Relaxed structures from a DFT study of an O vacancy near the interface of amorphous Al2O3 on amorphous In3GaZn2O8

They can include metastable forms and reference structures, such as a clean host or a free molecule. Learned potentials proposed many of the starting structures, and made any amorphous part.

A reaction's end (Al52Ga10HIn30O157Zn20, charge +1), relaxed in r2SCAN:
270
Lattice="11 0 0 0 11 0 0 0 26.1985" pbc="T T T"
O 0.339 10.066 0.22
O 7.566 9.471 0.253
In 8.258 3.489 0.428
In 2.587 3.785 0.63
O 5.574 7.194 0.617
Zn 6.923 0.21 0.8
Zn 3.589 0.351 0.756
O 9.244 5.156 1.029
Ga 5.777 5.31 1.013
O 6.032 3.197 1.143
In 3.5 7.498 1.096
In 9.407 9.092 1.111
O 1.343 7.733 1.159
O 3.898 5.26 1.379
In 0.114 6.029 1.436
Zn 0.065 2.509 1.611
O 9.212 2.228 1.772
O 3.297 9.699 1.751
O 3.348 2.048 1.885
Zn 1.359 9.691 1.957
O 1.081 4.042 2.261
O 9.504 7.463 2.428
O 5.892 0.087 2.473
O 0.876 0.83 2.494
O 8.859 10.478 2.648
Zn 8.479 5.71 2.733
In 5.42 2.095 2.764
O 6.532 5.67 2.757
O 3.985 7.326 3.167
Zn 4.226 5.271 3.349
Ga 10.371 0.144 3.433
Ga 2.356 1.549 3.4
Zn 8.948 2.746 3.605
O 0.27 9.477 3.646
In 4.306 9.497 3.598
O 0.644 6.567 3.675
O 7.232 1.982 3.998
O 9.537 4.532 4.022
O 4.792 3.521 4.094
Ga 10.244 7.765 4.147
In 7.27 10.759 4.23
O 3.457 0.355 4.306
In 0.761 4.496 4.346
Zn 2.401 7.13 4.348
O 6.136 8.987 4.386
O 10.134 1.468 4.646
In 6.475 6.94 4.612
O 1.856 2.647 4.799
O 2.775 5.282 4.8
O 8.584 7.242 5.038
O 2.989 8.731 5.299
Zn 1.228 9.51 5.378
O 6.995 5.059 5.628
In 6.403 2.9 5.703
O 8.623 10.28 5.837
In 3.609 3.742 5.868
O 6.057 0.674 5.981
O 10.86 8.159 5.956
In 9.06 5.032 6.063
Zn 4.088 0.478 6.151
O 0.185 4.901 6.343
O 5.141 6.842 6.322
Zn 1.356 1.606 6.422
In 9.427 1.084 6.581
O 8.285 2.975 6.774
O 0.947 10.7 6.837
In 8.879 8.437 6.914
O 3.163 1.997 7.067
Zn 0.441 6.62 7.085
Zn 5.821 5.318 7.217
In 3.929 8.209 7.198
O 10.924 2.182 7.482
O 9.366 6.451 7.691
O 4.295 10.239 7.679
O 1.829 7.795 7.928
In 6.463 10.78 7.885
O 7.186 8.805 8.153
Ga 0.925 9.491 8.207
O 8.399 0.653 8.394
O 3.816 4.713 8.511
O 5.891 1.741 8.713
In 7.699 2.778 8.829
O 10.175 9.172 8.822
In 3.962 2.559 8.878
H 2.877 4.697 8.917
O 6.681 4.822 8.887
In 0.117 3.174 9.207
Zn 8.486 5.669 9.215
O 4.368 8.051 9.389
O 9.231 3.9 9.763
O 1.776 9.8 9.815
O 1.815 4.001 9.878
Zn 2.359 7.437 9.857
In 3.895 10.116 9.869
In 6.586 8.312 10.124
In 9.278 0.027 10.165
O 3.294 1.14 10.232
O 6.002 10.4 10.207
In 5.003 5.111 10.306
Ga 10.214 8.02 10.344
O 10.78 1.426 10.408
O 8.53 7.216 10.436
O 0.612 6.902 10.624
Zn 1.427 0.53 10.692
Zn 6.026 1.374 10.826
O 4.848 3.119 10.806
O 7.937 1.574 10.898
O 3.289 6.218 11.142
O 6.092 6.53 11.287
O 9.879 9.502 11.513
In 1.545 5.119 11.728
In 9.175 2.88 11.903
Ga 3.514 2.254 11.957
O 3.684 9.553 12.024
Zn 7.957 6.337 12.152
O 10.893 3.912 12.305
In 4.489 7.523 12.324
O 2.09 1.078 12.443
O 7.905 4.472 12.528
O 6.262 8.719 12.566
O 5.06 1.308 12.737
O 2.959 3.818 12.767
Zn 5.354 10.387 12.867
O 9.971 1.377 13.311
Ga 9.906 8.951 13.286
O 8.661 7.569 13.479
In 2.378 9.502 13.649
Ga 0.781 1.379 13.655
O 0.601 8.342 13.673
O 0.997 5.596 13.922
Al 10.975 4.196 14.045
O 3.374 7.565 13.996
O 5.63 3.901 14.192
Al 7.488 4.203 14.223
Ga 5.839 2.067 14.255
O 7.655 2.39 14.413
Zn 3.76 4.449 14.351
In 7.12 8.565 14.539
O 6.274 10.512 14.646
O 0.919 2.869 14.707
O 1.174 10.895 14.656
O 9.431 4.518 14.845
O 9.355 9.897 14.799
Al 0.756 7.03 14.857
In 9.096 1.056 15.223
O 7.253 5.679 15.29
O 3.04 9.403 15.707
O 10.2 7.215 15.769
Al 3.608 7.643 15.835
O 4.02 5.766 15.854
Al 8.961 5.931 15.851
O 5.609 7.688 15.884
O 5.191 1.58 15.951
O 1.886 6.876 16.172
Al 6.089 0.069 16.303
O 2.976 3.529 16.255
Al 5.748 5.85 16.336
Al 9.761 8.912 16.277
Al 1.784 10.505 16.316
Al 1.191 2.639 16.478
O 8.064 8.459 16.586
O 10.352 2.065 16.656
Al 2.334 5.197 16.678
O 7.777 0.394 16.778
O 2.023 1.146 16.887
Al 4.493 2.887 16.977
O 0.615 4.306 17.024
O 0.245 9.686 16.961
O 5.711 4.183 17.183
Al 9.755 3.56 17.418
O 8.861 5.128 17.425
O 5.461 9.828 17.372
Al 6.524 8.266 17.459
O 8.008 2.871 17.821
O 3.819 7.744 17.834
O 6.6 6.408 17.92
Al 7.245 4.459 18.073
O 2.555 10.25 18.209
Al 7.877 1.219 18.346
Al 4.056 9.395 18.339
O 2.522 5.305 18.43
O 4.163 2.055 18.471
Al 2.501 1.139 18.727
Al 0.797 9.612 18.698
O 1.391 2.584 18.821
Al 2.689 6.96 18.947
O 6.421 0.604 19.149
Al 1.089 4.379 19.091
O 10.152 3.494 19.196
O 1.304 7.992 19.166
O 6.797 8.552 19.219
O 10.129 9.094 19.308
O 9.298 0.885 19.356
O 0.004 5.751 19.443
O 0.762 0.218 19.564
Al 10.852 1.859 19.558
Al 7.183 6.818 19.663
O 7.477 4.757 19.831
Al 10.634 7.437 19.918
Al 5.039 1.558 19.975
Al 9.401 5.043 19.979
O 8.892 6.814 20.025
O 4.497 9.368 20.126
Al 6.344 10 20.28
Al 9.446 10.364 20.274
O 3.315 0.886 20.407
O 3.408 6.789 20.544
O 5.903 6.404 20.846
O 1.816 4.33 20.9
O 5.894 2.846 20.962
O 7.931 10.234 21.064
O 0.407 1.918 21.288
Al 6.108 4.652 21.305
Al 4.801 7.778 21.288
O 5.533 0.377 21.383
Al 0.921 0.203 21.476
O 2.036 9.828 21.544
Al 3.758 10.482 21.488
Al 2.921 5.512 21.649
O 0.12 7.429 21.631
O 9.808 4.648 21.65
O 10.372 10.429 21.751
O 6.143 8.796 21.951
Al 1.351 3.11 22.091
O 4.343 4.587 22.205
Al 6.488 1.681 22.296
Al 1.667 8.165 22.393
Al 0.091 5.765 22.543
O 3.602 8.297 22.572
O 8.148 2.289 22.684
Al 7.526 9.581 22.653
O 7.155 4.861 22.812
O 1.871 6.322 22.812
O 2.742 2.421 23.002
Al 8.78 4.077 22.974
O 0.625 4.062 23.335
O 3.947 10.921 23.302
O 0.986 0.422 23.435
Al 10.419 10.01 23.446
Al 4.126 3.403 23.509
O 8.946 8.908 23.479
O 7.004 0.092 23.559
O 5.568 2.38 23.685
O 9.816 5.892 23.801
Al 2.616 0.869 23.88
O 0.707 8.807 23.866
O 4.975 6.451 24.076
Al 6.522 5.769 24.218
Al 4.115 7.923 24.203
Al 8.525 1.504 24.26
Al 5.386 10.816 24.344
Al 9.226 7.387 24.429
O 9.808 0.324 24.586
O 9.31 3.359 24.599
O 7.527 7.116 24.833
O 5.368 9.109 24.804
Al 0.037 3.878 24.963
O 4.005 3.394 25.294
O 2.795 8.075 25.345
Al 0.499 0.619 25.384
O 2.318 0.639 25.559
Al 5.682 2.593 25.587
O 6.578 4.61 25.56
Al 0.992 8.41 25.628
O 7.451 1.773 25.662
O 5.18 0.762 25.843
O 10.235 7.771 25.821
Al 6.536 8.226 25.807
O 0.418 2.352 25.857
O 1.006 4.973 25.959

A reaction's end (Al52Ga10HIn30O157Zn20, charge +1), relaxed in r2SCAN:
270
Lattice="11 0 0 0 11 0 0 0 26.1985" pbc="T T T"
O 0.314 10.039 0.211
O 7.536 9.45 0.257
In 8.247 3.441 0.455
In 2.566 3.822 0.642
O 5.591 7.143 0.655
Zn 6.859 0.194 0.785
Zn 3.56 0.376 0.775
Ga 5.753 5.256 1.049
O 9.161 5.133 1.085
In 3.507 7.488 1.117
In 9.39 9.07 1.078
O 5.989 3.163 1.219
O 1.334 7.71 1.155
In 0.043 6.036 1.388
O 3.89 5.237 1.461
Zn 0.072 2.482 1.576
O 3.278 9.716 1.749
O 9.227 2.172 1.779
O 3.331 2.092 1.927
Zn 1.351 9.648 1.942
O 1.03 4.041 2.223
O 9.436 7.45 2.417
O 5.863 0.078 2.467
O 0.884 0.827 2.492
O 8.872 10.437 2.635
Zn 8.424 5.687 2.798
In 5.329 2.08 2.872
O 6.447 5.594 2.853
O 4.012 7.377 3.171
Ga 10.393 0.124 3.393
Ga 2.331 1.563 3.429
Zn 4.331 5.266 3.438
Zn 8.978 2.679 3.607
O 0.608 6.566 3.626
O 0.253 9.452 3.617
In 4.292 9.534 3.6
O 7.225 1.899 3.957
O 9.472 4.482 4.068
Ga 10.211 7.743 4.119
In 7.334 10.718 4.123
O 3.562 0.461 4.293
In 0.723 4.513 4.277
Zn 2.381 7.159 4.273
O 4.81 3.454 4.449
O 6.108 9.068 4.473
In 6.459 6.987 4.649
O 10.029 1.336 4.682
O 2.777 5.301 4.679
O 1.758 2.654 4.795
O 8.556 7.21 5.032
O 2.926 8.775 5.247
Zn 1.167 9.51 5.383
In 6.577 2.978 5.615
O 6.974 5.056 5.773
O 10.812 8.149 5.917
In 3.349 3.88 6.015
O 8.309 10.281 6.042
In 9.105 4.966 6.134
Zn 4.064 0.564 6.177
O 5.97 1.051 6.295
O 0.273 4.901 6.291
O 5.099 6.878 6.254
Zn 1.323 1.603 6.432
In 9.451 1.01 6.674
O 8.342 2.97 6.814
O 0.76 10.721 6.81
In 8.899 8.341 6.951
O 3.115 2.058 7.083
Zn 0.476 6.611 7.069
In 3.879 8.22 7.152
Zn 5.846 5.502 7.349
O 10.912 2.224 7.498
O 4.383 10.226 7.577
H 5.716 1.707 7.728
O 9.457 6.385 7.705
In 6.606 10.533 7.699
O 4.127 4.602 7.902
O 1.802 7.828 7.88
O 7.182 8.578 8.171
Ga 0.877 9.507 8.204
O 8.309 0.674 8.443
O 5.722 2.103 8.644
O 10.152 9.127 8.82
In 7.717 2.828 8.875
O 6.799 4.896 8.95
In 3.604 2.823 8.989
In 0.125 3.124 9.278
Zn 8.587 5.704 9.29
O 4.319 8.071 9.358
O 1.791 9.859 9.748
O 9.282 3.916 9.815
Zn 2.405 7.401 9.794
In 3.921 10.15 9.787
O 1.905 3.802 9.948
O 6.038 10.484 10.032
O 3.337 1.15 10.235
In 5.071 5.139 10.226
In 6.661 8.368 10.219
In 9.16 0.037 10.253
O 10.729 1.378 10.433
Ga 10.283 8.034 10.383
O 8.606 7.227 10.506
O 0.685 6.89 10.619
Zn 1.424 0.525 10.69
Zn 5.913 1.407 10.766
O 4.804 3.182 10.822
O 7.835 1.672 10.883
O 3.342 6.152 11.068
O 6.113 6.549 11.308
O 9.942 9.518 11.545
In 1.584 5.104 11.729
In 9.158 2.897 11.92
Ga 3.488 2.274 11.979
O 3.672 9.563 11.996
Zn 7.968 6.334 12.178
O 10.905 3.915 12.303
In 4.481 7.537 12.264
O 2.064 1.096 12.432
O 6.275 8.801 12.494
O 7.908 4.479 12.564
O 5.033 1.334 12.748
O 2.93 3.818 12.822
Zn 5.301 10.416 12.884
O 9.939 1.38 13.311
Ga 9.902 8.956 13.31
O 8.639 7.586 13.506
Ga 0.755 1.373 13.647
In 2.369 9.483 13.632
O 0.592 8.329 13.699
O 0.995 5.594 13.944
Al 10.974 4.196 14.047
O 3.407 7.558 13.971
O 5.628 3.918 14.218
Ga 5.82 2.085 14.261
Al 7.484 4.204 14.251
O 7.637 2.392 14.439
Zn 3.769 4.489 14.352
In 7.093 8.575 14.529
O 1.165 10.886 14.64
O 0.889 2.853 14.717
O 6.229 10.496 14.654
O 9.345 9.906 14.817
O 9.435 4.514 14.87
Al 0.735 7.021 14.88
In 9.082 1.058 15.235
O 7.252 5.672 15.321
O 3.023 9.389 15.697
O 10.186 7.212 15.798
Al 3.605 7.638 15.823
O 4.013 5.764 15.867
Al 8.956 5.924 15.879
O 5.6 7.686 15.887
O 5.173 1.581 15.954
O 1.884 6.872 16.177
Al 6.063 0.067 16.307
O 2.956 3.523 16.27
Al 5.74 5.847 16.349
Al 9.741 8.912 16.289
Al 1.768 10.496 16.301
Al 1.179 2.629 16.481
O 8.046 8.467 16.595
O 10.339 2.049 16.675
Al 2.324 5.189 16.682
O 7.75 0.391 16.782
O 2.01 1.132 16.885
Al 4.475 2.884 16.982
O 0.599 4.293 17.042
O 0.234 9.681 16.961
O 5.693 4.179 17.2
Al 9.743 3.548 17.427
O 5.444 9.826 17.384
O 8.851 5.119 17.454
Al 6.512 8.267 17.465
O 7.992 2.861 17.831
O 3.811 7.737 17.84
O 6.586 6.407 17.931
Al 7.228 4.447 18.085
O 2.543 10.241 18.214
Al 4.042 9.386 18.347
Al 7.861 1.208 18.352
O 2.507 5.295 18.434
O 4.151 2.043 18.474
Al 2.49 1.125 18.723
Al 0.783 9.599 18.694
O 1.377 2.564 18.827
Al 2.675 6.951 18.945
Al 1.073 4.363 19.086
O 6.409 0.596 19.167
O 10.139 3.476 19.205
O 1.288 7.98 19.169
O 6.78 8.548 19.231
O 10.111 9.078 19.304
O 9.28 0.867 19.363
O 10.99 5.735 19.454
O 0.743 0.195 19.572
Al 10.838 1.84 19.56
Al 7.166 6.812 19.67
O 7.454 4.745 19.844
Al 10.618 7.423 19.919
Al 5.022 1.552 19.98
Al 9.383 5.029 19.977
O 8.875 6.801 20.029
O 4.482 9.361 20.139
Al 6.33 9.995 20.29
Al 9.429 10.345 20.277
O 3.299 0.878 20.411
O 3.391 6.778 20.544
O 1.806 4.307 20.898
O 5.889 6.399 20.859
O 5.867 2.842 20.973
O 7.918 10.217 21.08
O 0.393 1.892 21.294
Al 6.09 4.647 21.314
Al 4.782 7.771 21.289
O 5.515 0.373 21.398
Al 0.905 0.177 21.476
Al 3.745 10.481 21.492
Al 2.903 5.497 21.645
O 0.101 7.413 21.634
O 2.031 9.81 21.557
O 9.778 4.63 21.651
O 10.359 10.398 21.755
O 6.118 8.789 21.97
Al 1.343 3.086 22.085
O 4.323 4.583 22.22
Al 6.454 1.684 22.307
Al 1.654 8.14 22.396
Al 0.07 5.74 22.534
O 3.585 8.253 22.587
O 8.12 2.267 22.694
Al 7.507 9.565 22.666
O 7.133 4.839 22.83
O 1.848 6.294 22.811
O 2.728 2.404 23.014
Al 8.758 4.053 22.978
O 0.601 4.034 23.322
O 3.929 10.896 23.312
O 0.969 0.397 23.447
Al 10.4 9.98 23.448
Al 4.103 3.399 23.525
O 8.925 8.879 23.493
O 6.987 0.073 23.586
O 5.543 2.378 23.704
O 9.803 5.86 23.802
Al 2.6 0.851 23.89
O 0.693 8.78 23.871
O 4.961 6.412 24.134
Al 4.104 7.888 24.214
Al 8.48 1.465 24.266
Al 6.505 5.72 24.252
Al 9.21 7.351 24.428
Al 5.363 10.786 24.358
O 9.779 0.296 24.583
O 9.278 3.341 24.61
O 5.352 9.077 24.824
Al 0.01 3.851 24.945
O 7.518 7.067 24.857
O 3.976 3.396 25.315
Al 0.475 0.596 25.369
O 2.791 8.046 25.36
O 2.294 0.627 25.57
Al 5.657 2.595 25.616
O 6.541 4.54 25.586
Al 0.99 8.381 25.625
O 7.422 1.754 25.683
O 5.146 0.754 25.844
O 0.389 2.327 25.834
O 10.23 7.717 25.824
Al 6.521 8.183 25.821
O 0.96 4.963 25.942

A reaction's end (Al52Ga10HIn30O157Zn20, charge +1), relaxed in r2SCAN:
270
Lattice="11 0 0 0 11 0 0 0 26.1985" pbc="T T T"
O 0.344 10.079 0.22
O 7.566 9.478 0.272
In 8.281 3.483 0.424
In 2.591 3.819 0.632
O 5.598 7.181 0.638
Zn 6.907 0.215 0.824
Zn 3.587 0.377 0.764
O 9.213 5.172 1.048
Ga 5.784 5.296 1.032
In 3.516 7.5 1.102
In 9.419 9.119 1.113
O 6.021 3.198 1.18
O 1.357 7.747 1.161
O 3.913 5.255 1.426
In 0.089 6.061 1.399
Zn 0.103 2.489 1.588
O 9.251 2.22 1.749
O 3.309 9.718 1.741
O 3.354 2.08 1.906
Zn 1.375 9.708 1.955
O 1.077 4.049 2.236
O 9.503 7.476 2.422
O 5.888 0.092 2.501
O 0.894 0.833 2.512
O 8.883 10.49 2.664
In 5.388 2.107 2.811
O 6.511 5.648 2.807
Zn 8.473 5.718 2.763
O 4.016 7.359 3.158
Ga 2.361 1.569 3.42
Zn 4.31 5.267 3.397
Ga 10.391 0.146 3.468
Zn 9.022 2.736 3.579
O 0.663 6.58 3.639
O 0.293 9.483 3.644
In 4.355 9.522 3.567
O 7.28 1.976 3.91
O 9.537 4.534 4.028
Ga 10.265 7.772 4.13
O 3.52 0.398 4.28
O 4.817 3.498 4.262
In 0.771 4.52 4.298
Zn 2.416 7.166 4.292
In 7.318 10.758 4.251
O 6.167 8.998 4.405
In 6.515 6.948 4.65
O 10.158 1.477 4.677
O 1.834 2.677 4.794
O 2.813 5.32 4.766
O 8.615 7.239 5.025
O 2.997 8.768 5.262
Zn 1.236 9.524 5.39
In 6.579 2.889 5.622
O 7.043 5.057 5.679
O 8.717 10.294 5.823
O 10.887 8.153 5.931
O 6.149 0.695 5.982
In 3.505 3.836 5.956
Zn 4.18 0.49 6.108
In 9.113 5.002 6.094
O 0.245 4.91 6.29
O 5.126 6.8 6.261
Zn 1.386 1.637 6.442
In 9.546 1.059 6.657
O 8.374 2.951 6.8
H 5.349 3.39 6.828
O 0.891 10.728 6.844
In 8.924 8.428 6.891
O 3.227 2.01 6.963
Zn 0.474 6.61 7.066
In 3.948 8.209 7.133
Zn 5.85 5.337 7.266
O 0.011 2.25 7.559
O 4.342 10.239 7.623
O 9.422 6.428 7.694
O 1.833 7.806 7.866
In 6.5 10.784 7.901
O 7.172 8.762 8.004
O 3.989 4.646 8.112
Ga 0.906 9.479 8.193
O 8.428 0.638 8.421
O 5.9 1.712 8.823
In 3.969 2.594 8.802
O 10.169 9.128 8.794
In 7.716 2.774 8.852
O 6.761 4.81 8.908
Zn 8.57 5.611 9.23
O 4.404 8.01 9.267
In 0.187 3.015 9.418
O 9.302 3.848 9.8
Zn 2.277 7.515 9.812
O 1.827 9.656 9.796
In 3.969 10.109 9.827
In 6.556 8.208 9.943
O 3.253 1.083 10.041
In 4.81 5.215 10.051
O 6.097 10.286 10.162
In 9.153 0.024 10.27
O 1.94 3.637 10.261
Ga 10.149 8.008 10.321
O 10.804 1.214 10.408
O 8.478 7.195 10.403
O 0.527 6.858 10.576
Zn 1.482 0.372 10.686
O 4.682 3.246 10.755
Zn 5.918 1.504 10.883
O 7.882 1.633 10.915
O 3.187 6.295 11.041
O 6 6.505 11.157
O 9.828 9.462 11.517
Ga 3.065 2.658 11.604
In 1.444 5.269 11.801
In 9.066 2.92 12.003
O 3.695 9.531 11.976
Zn 7.836 6.4 12.139
O 2.057 1.259 12.321
O 10.838 3.91 12.318
In 4.472 7.486 12.286
O 7.859 4.546 12.582
O 6.23 8.611 12.641
O 5.188 1.239 12.671
O 2.877 4.038 12.817
Zn 5.441 10.355 12.819
O 9.964 1.367 13.299
Ga 9.889 8.938 13.303
O 8.658 7.551 13.497
Ga 0.786 1.415 13.598
In 2.426 9.466 13.634
O 0.601 8.369 13.693
O 0.858 5.658 13.915
O 3.379 7.528 13.984
Al 10.927 4.205 14.062
Ga 5.835 2.041 14.178
O 5.623 3.883 14.241
Al 7.454 4.222 14.269
O 7.667 2.402 14.363
Zn 3.789 4.469 14.37
In 7.1 8.522 14.572
O 1.274 10.939 14.578
O 0.899 2.885 14.694
O 6.311 10.475 14.658
O 9.377 9.91 14.811
O 9.403 4.503 14.909
Al 0.722 7.065 14.893
In 9.09 1.066 15.215
O 7.238 5.698 15.334
O 3.035 9.384 15.701
O 10.182 7.238 15.812
Al 3.609 7.633 15.84
O 5.215 1.578 15.913
O 4.021 5.769 15.891
Al 8.95 5.945 15.888
O 5.593 7.688 15.926
O 1.884 6.864 16.169
Al 6.103 0.068 16.288
O 2.979 3.526 16.254
Al 9.747 8.94 16.297
Al 1.794 10.522 16.273
Al 5.739 5.859 16.386
Al 1.19 2.645 16.458
O 8.055 8.474 16.609
O 10.352 2.07 16.654
Al 2.342 5.191 16.689
O 7.786 0.406 16.782
O 2.016 1.151 16.874
Al 4.512 2.876 16.946
O 0.258 9.711 16.936
O 0.62 4.306 17.027
O 5.713 4.184 17.21
Al 9.759 3.57 17.414
O 5.465 9.847 17.387
O 8.865 5.144 17.466
Al 6.517 8.282 17.482
O 8.015 2.881 17.828
O 3.815 7.757 17.847
O 6.598 6.417 17.953
Al 7.247 4.462 18.097
O 2.564 10.266 18.203
Al 7.887 1.227 18.348
Al 4.059 9.408 18.345
O 4.179 2.042 18.445
O 2.522 5.311 18.439
Al 2.514 1.146 18.71
Al 0.805 9.626 18.676
O 1.403 2.584 18.829
Al 2.687 6.968 18.952
Al 1.092 4.379 19.094
O 6.439 0.615 19.166
O 10.165 3.499 19.198
O 1.305 8.007 19.161
O 6.801 8.564 19.238
O 10.128 9.102 19.284
O 9.306 0.892 19.361
O 0.014 5.758 19.453
O 0.764 0.215 19.567
Al 10.863 1.862 19.557
Al 7.19 6.831 19.682
O 7.48 4.762 19.855
Al 10.641 7.449 19.915
Al 5.046 1.57 19.964
Al 9.408 5.052 19.979
O 8.9 6.824 20.034
O 4.504 9.383 20.137
Al 6.354 10.016 20.29
Al 9.455 10.366 20.27
O 3.326 0.901 20.4
O 3.41 6.8 20.547
O 1.828 4.33 20.901
O 5.91 6.419 20.866
O 5.886 2.862 20.963
O 7.944 10.238 21.075
O 0.415 1.916 21.292
Al 6.111 4.666 21.315
Al 4.803 7.793 21.291
O 5.54 0.392 21.393
Al 0.929 0.201 21.47
Al 3.771 10.506 21.488
O 0.131 7.441 21.629
O 2.057 9.839 21.558
O 9.803 4.656 21.656
Al 2.925 5.518 21.65
O 10.385 10.417 21.748
O 6.144 8.813 21.968
Al 1.364 3.109 22.087
O 4.346 4.601 22.219
Al 6.476 1.704 22.293
Al 1.679 8.167 22.398
Al 0.097 5.771 22.541
O 3.609 8.285 22.586
O 8.143 2.282 22.686
Al 7.536 9.585 22.662
O 7.16 4.858 22.826
O 1.874 6.323 22.814
O 2.752 2.421 23.008
Al 8.777 4.057 22.968
O 0.633 4.063 23.325
O 3.96 10.922 23.311
O 0.99 0.422 23.443
Al 10.429 10.008 23.445
Al 4.128 3.413 23.52
O 8.954 8.908 23.489
O 7.02 0.095 23.584
O 5.57 2.391 23.697
O 9.849 5.903 23.818
Al 2.623 0.869 23.883
O 0.718 8.809 23.873
O 4.989 6.444 24.115
Al 6.536 5.76 24.239
Al 4.13 7.918 24.212
Al 8.491 1.467 24.258
Al 9.242 7.389 24.44
Al 5.393 10.815 24.359
O 9.806 0.322 24.583
O 9.309 3.368 24.599
O 5.38 9.107 24.822
Al 0.036 3.89 24.947
O 7.544 7.108 24.852
O 4.006 3.409 25.307
Al 0.5 0.628 25.369
O 2.81 8.075 25.354
O 2.321 0.646 25.563
Al 5.686 2.608 25.607
O 6.58 4.59 25.577
Al 1.008 8.42 25.633
O 7.449 1.777 25.678
O 0.429 2.362 25.837
O 10.248 7.773 25.837
Al 6.549 8.219 25.823
O 5.182 0.77 25.854
O 0.999 4.989 25.95
